Relaxed surfaces of HfCrF6 (I4/mmm)

Miller indices refer to the conventional cell with roughly a = 5.7 Å, c = 8.6 Å. A slab's termination, or an adsorbate's site, needn't be the most stable one. Unless it was free, the lattice is the bulk crystal's, which may come from another functional.

A (001) slab (6 Cr, 36 F and 6 Hf atoms), relaxed in r2SCAN:
48
Lattice="8.0185 0 0 0 8.0185 0 0 0 27.5311" pbc="T T F"
F 0 0 7.546
F 4.009 4.009 7.546
Hf 0 0 9.455
F 2.033 0 9.506
F 5.986 0 9.506
F 0 2.033 9.506
F 4.009 1.977 9.506
F 1.976 4.009 9.506
Hf 4.009 4.009 9.455
F 6.042 4.009 9.506
F 0 5.986 9.506
F 4.009 6.042 9.506
Cr 4.009 0 9.56
Cr 0 4.009 9.56
F 0 0 11.461
F 4.009 4.009 11.461
F 4.009 0 11.785
F 0 4.009 11.785
Cr 0 0 13.766
F 2 0 13.766
Hf 4.009 0 13.766
F 6.019 0 13.766
F 0 2 13.766
F 4.009 2.009 13.766
Hf 0 4.009 13.766
F 2.009 4.009 13.766
Cr 4.009 4.009 13.766
F 6.009 4.009 13.766
F 0 6.019 13.766
F 4.009 6.009 13.766
F 4.009 0 15.746
F 0 4.009 15.746
F 0 0 16.07
F 4.009 4.009 16.07
F 2.033 0 18.025
Cr 4.009 0 17.971
F 5.986 0 18.025
F 0 2.033 18.025
F 4.009 1.977 18.025
Cr 0 4.009 17.971
F 1.976 4.009 18.025
F 6.042 4.009 18.025
F 0 5.986 18.025
F 4.009 6.042 18.025
Hf 0 0 18.076
Hf 4.009 4.009 18.076
F 0 0 19.985
F 4.009 4.009 19.985

A (110) slab (4 Cr, 24 F and 4 Hf atoms), relaxed in r2SCAN:
32
Lattice="5.8711 0 0 0.3955 5.8578 0 0 0 31.0549" pbc="T T F"
F 3.133 2.929 7.496
F 4.523 1.442 9.45
F 1.625 1.519 9.446
Hf 3.133 2.929 9.393
F 4.641 4.338 9.446
F 1.744 4.416 9.45
Cr 0 0 9.487
F 3.133 2.929 11.455
F 0 0 11.597
F 4.493 1.474 13.519
Cr 3.133 2.929 13.459
F 1.773 4.384 13.519
Hf 0 0 13.583
F 1.449 1.355 13.589
F 4.817 4.503 13.589
F 3.133 2.929 15.453
F 0 0 15.602
F 4.511 1.455 17.536
F 1.684 1.574 17.466
Hf 3.133 2.929 17.472
F 4.583 4.284 17.466
F 1.755 4.403 17.536
Cr 0 0 17.596
F 3.133 2.929 19.458
F 0 0 19.6
F 1.508 1.41 21.61
F 4.481 1.487 21.605
Cr 3.133 2.929 21.568
F 1.785 4.371 21.605
F 4.759 4.448 21.61
Hf 0 0 21.662
F 0 0 23.559
